Relaxed surfaces of MoAs (P-6m2)

Miller indices refer to the conventional cell with roughly a = 3.3 Å, c = 3.3 Å. A slab's termination, or an adsorbate's site, needn't be the most stable one. Unless it was free, the lattice is the bulk crystal's, which may come from another functional.

A (11-21) slab (44 As and 44 Mo atoms), relaxed in r2SCAN with the first 40 atoms held:
88
Lattice="4.7192 0 0 -0.0928 18.3011 0 0 0 30.2802" pbc="T T F"
Mo 1.157 0.901 11.776
Mo 2.313 5.476 11.776
Mo 3.47 10.051 11.776
Mo 4.626 14.626 11.776
As 3.516 0.288 12.523
As 4.673 4.863 12.523
As 1.11 9.439 12.523
As 2.267 14.014 12.523
Mo 3.501 2.726 13.271
Mo 4.657 7.301 13.271
Mo 1.095 11.876 13.271
Mo 2.251 16.452 13.271
As 1.141 2.113 14.019
As 2.298 6.689 14.019
As 3.454 11.264 14.019
As 4.611 15.839 14.019
Mo 1.126 4.551 14.766
Mo 2.282 9.126 14.766
Mo 3.439 13.702 14.766
Mo 4.595 18.277 14.766
As 3.485 3.939 15.514
As 4.642 8.514 15.514
As 1.079 13.089 15.514
As 2.236 17.665 15.514
Mo 2.313 1.801 16.262
Mo 3.47 6.376 16.262
Mo 4.626 10.952 16.262
Mo 1.064 15.527 16.262
As 4.673 1.189 17.009
As 1.11 5.764 17.009
As 2.267 10.339 17.009
As 3.423 14.915 17.009
Mo 4.657 3.627 17.757
Mo 1.095 8.202 17.757
Mo 2.251 12.777 17.757
Mo 3.408 17.352 17.757
As 2.298 3.014 18.504
As 3.454 7.589 18.504
As 4.611 12.165 18.504
As 1.048 16.74 18.504
As 3.583 7.544 6.68
As 1.141 17.146 6.994
As 4.292 3.996 7.694
Mo 1.236 7.585 7.709
Mo 3.496 17.095 7.854
As 1.005 12.992 8.026
As 3.692 1.205 8.326
As 1.219 9.98 8.397
Mo 1.991 3.054 8.457
Mo 3.309 11.555 8.621
Mo 3.583 6.221 8.919
Mo 3.607 8.981 8.858
Mo 1.158 15.49 8.899
Mo 1.269 0.736 9.118
As 3.528 14.825 9.315
As 1.236 5.591 9.432
Mo 4.66 3.614 10.307
Mo 1.146 8.078 10.288
Mo 2.267 12.876 10.338
Mo 3.481 17.3 10.267
As 2.273 2.952 10.935
As -0.056 12.114 10.901
As 1.106 16.772 11.041
As 3.504 7.599 11.076
Mo 1.13 0.886 19.247
Mo 2.288 5.461 19.246
Mo 3.443 10.035 19.248
Mo 4.599 14.613 19.247
As 3.492 0.287 19.974
As 4.649 4.863 19.974
As 1.085 9.437 19.974
As 2.241 14.013 19.974
Mo 3.513 2.709 20.731
Mo 4.669 7.284 20.732
Mo 1.107 11.859 20.733
Mo 2.264 16.435 20.732
As 1.18 2.014 21.57
As 2.336 6.59 21.571
As 3.493 11.164 21.572
As -0.069 15.741 21.573
Mo 1.162 4.477 22.068
Mo 2.317 9.052 22.069
Mo 3.478 13.628 22.065
Mo -0.088 18.204 22.069
As 3.56 4.155 22.964
As -0.003 8.735 22.967
As 1.156 13.304 22.965
As 2.311 17.886 22.966
